Relaxed surfaces of Fe5Al3 (Im-3m)

Miller indices refer to the conventional cell with roughly a = 5.7 Å. A slab's termination, or an adsorbate's site, needn't be the most stable one. Unless it was free, the lattice is the bulk crystal's, which may come from another functional.

A (110) slab (9 Al and 15 Fe atoms, net moment 37.3 μB), relaxed in r2SCAN with the first 8 atoms held:
24
Lattice="5.0617 0 0 -1.6872 4.7722 0 0 0 24.4721" pbc="T T F"
Al 0 0 11.203
Fe 2.531 0 11.203
Fe -0.844 2.386 11.203
Fe 1.687 2.386 11.203
Fe 0.844 1.193 13.269
Al 3.374 1.193 13.269
Al 0 3.579 13.269
Fe 2.531 3.579 13.269
Al 1.687 2.386 6.917
Fe 2.531 0 7.094
Fe -0.844 2.386 7.094
Fe 0 0 7.259
Fe 0.858 1.214 9.127
Al 3.383 1.187 9.139
Al -0.009 3.585 9.139
Fe 2.516 3.558 9.127
Fe 0 0 15.208
Al 1.687 2.386 15.301
Fe 2.531 0 15.452
Fe -0.844 2.386 15.452
Fe 0.764 1.081 17.262
Fe 2.61 3.692 17.262
Al 3.315 1.235 17.68
Al 0.059 3.537 17.68

A (100) slab (12 Al and 20 Fe atoms, net moment 49.6 μB), relaxed in r2SCAN with the first 16 atoms held:
32
Lattice="5.8447 0 0 0 5.8447 0 0 0 24.3682" pbc="T T F"
Al 0 0 9.992
Al 2.922 0 9.992
Al 0 2.922 9.992
Fe 2.922 2.922 9.992
Fe 1.461 1.461 11.454
Fe 4.384 1.461 11.454
Fe 1.461 4.384 11.454
Fe 4.384 4.384 11.454
Fe 0 0 12.915
Al 2.922 0 12.915
Al 0 2.922 12.915
Al 2.922 2.922 12.915
Fe 1.461 1.461 14.376
Fe 4.384 1.461 14.376
Fe 1.461 4.384 14.376
Fe 4.384 4.384 14.376
Al 2.922 0 7.18
Al 0 2.922 7.18
Fe 0 0 7.295
Al 2.922 2.922 7.262
Fe 1.447 1.447 8.53
Fe 4.398 1.447 8.53
Fe 1.447 4.398 8.53
Fe 4.398 4.398 8.53
Fe 2.922 2.922 15.687
Al 2.922 0 15.869
Al 0 2.922 15.869
Al 0 0 16.03
Fe 1.654 1.654 17.329
Fe 4.191 1.654 17.329
Fe 1.654 4.191 17.329
Fe 4.191 4.191 17.329

A (211) slab (15 Al and 25 Fe atoms, net moment 62.6 μB), relaxed in r2SCAN:
40
Lattice="5.0617 0 0 0 8.2657 0 0 0 26.0705" pbc="T T F"
Al 0.698 2.171 6.869
Fe 3.197 2.136 7.16
Al 4.441 8.24 7.848
Fe 2.058 3.957 8.186
Fe 1.905 0.154 8.274
Fe 4.556 3.979 8.364
Al 3.07 6.196 9.04
Fe 0.573 6.364 9.306
Fe 0.562 1.888 9.386
Al 3.072 2.049 9.623
Al 1.324 4.139 10.536
Fe 4.207 8.161 10.465
Fe 3.862 4.305 10.627
Fe 1.641 8.232 10.717
Al 4.816 2.109 11.729
Fe 2.516 6.131 11.722
Al 5.037 6.206 11.877
Fe 2.258 2.104 11.956
Fe 0.844 0.087 13.035
Fe 0.844 4.094 13.035
Fe 3.374 4.137 13.035
Al 3.374 8.248 13.035
Fe 4.491 2.104 14.114
Al 1.712 6.206 14.193
Al 1.933 2.109 14.342
Fe 4.233 6.131 14.348
Fe 2.887 4.305 15.443
Fe 0.046 8.232 15.354
Al 0.363 4.139 15.534
Fe 2.542 8.161 15.606
Al 3.677 2.049 16.447
Fe 1.126 1.888 16.684
Fe 1.114 6.364 16.764
Al 3.678 6.196 17.031
Fe 2.192 3.979 17.707
Fe 4.844 0.154 17.796
Fe 4.691 3.957 17.884
Al 2.308 8.24 18.223
Fe 3.552 2.136 18.91
Al 0.989 2.171 19.202

A (310) slab (18 Al and 30 Fe atoms, net moment 74.7 μB), relaxed in r2SCAN with the first 16 atoms held:
48
Lattice="5.8447 0 0 -2.9224 9.2413 0 0 0 24.3054" pbc="T T F"
Fe 1.461 0 10.767
Fe 4.384 0 10.767
Al 0 4.621 10.767
Al 2.922 4.621 10.767
Fe 1.461 2.772 11.691
Fe 4.384 2.772 11.691
Al 0 7.393 11.691
Fe 2.922 7.393 11.691
Al 0 0.924 12.615
Al 2.922 0.924 12.615
Fe -1.461 5.545 12.615
Fe 1.461 5.545 12.615
Fe 0 3.697 13.539
Al 2.922 3.697 13.539
Fe -1.461 8.317 13.539
Fe 1.461 8.317 13.539
Al 2.923 2.652 7.222
Al 0 2.816 7.155
Fe -1.31 7.452 7.262
Fe 1.31 7.452 7.264
Fe 1.371 0.82 7.843
Fe 4.475 0.82 7.844
Al 2.924 5.506 7.854
Fe -0.001 5.448 8.097
Fe 1.49 3.695 8.948
Fe 4.355 3.694 8.949
Al 2.923 8.332 8.988
Al 0 8.485 9.043
Al 0 1.82 9.789
Fe 2.922 1.805 9.839
Fe -1.431 6.457 9.762
Fe 1.431 6.456 9.761
Al 0.001 6.374 14.442
Fe 1.435 1.954 14.523
Fe 4.41 1.955 14.521
Al 2.922 6.401 14.503
Fe 2.923 0.064 15.248
Al -0.001 0.053 15.365
Fe 1.453 4.466 15.452
Fe 4.391 4.467 15.451
Fe -1.378 7.503 16.272
Fe 1.378 7.502 16.273
Al -0.001 2.622 16.644
Al 2.923 2.712 16.6
Fe 2.922 5.602 16.99
Fe 1.616 0.613 17.192
Fe 4.228 0.612 17.194
Al -0.001 5.579 17.169
